Relaxed crystal structures

Li3PaS4 (P2/c), relaxed in r2SCAN+rVV10:
{"group": "P2/c", "cell": {"a": 6.461, "b": 7.572, "c": 6.645, "beta": 110.08}, "sites": [["Li", "2e", 0, 0.1032, 0.25], ["Li", "2e", 0, 0.6441, 0.25], ["Li", "2f", 0.5, 0.8816, 0.25], ["Pa", "2f", 0.5, 0.3522, 0.25], ["S", "4g", 0.246, 0.1233, 0.0065], ["S", "4g", 0.2579, 0.3859, 0.5005]]}

Li2ZrS3 (C2/m), relaxed in r2SCAN+rVV10:
{"group": "C2/m", "cell": {"a": 6.394, "b": 11.067, "c": 6.4, "beta": 109.57}, "sites": [["Li", "2a", 0, 0, 0], ["Li", "2d", 0, 0.5, 0.5], ["Li", "4g", 0, 0.334, 0], ["Zr", "4h", 0, 0.167, 0.5], ["S", "4i", 0.237, 0, 0.7454], ["S", "8j", 0.2469, 0.172, 0.2576]]}

LiLuS2 (R-3m), relaxed in r2SCAN+rVV10:
{"group": "R-3m", "cell": {"a": 3.81, "c": 18.329}, "sites": [["Li", "3a", 0, 0, 0], ["Lu", "3b", 0, 0, 0.5], ["S", "6c", 0, 0, 0.2493]]}
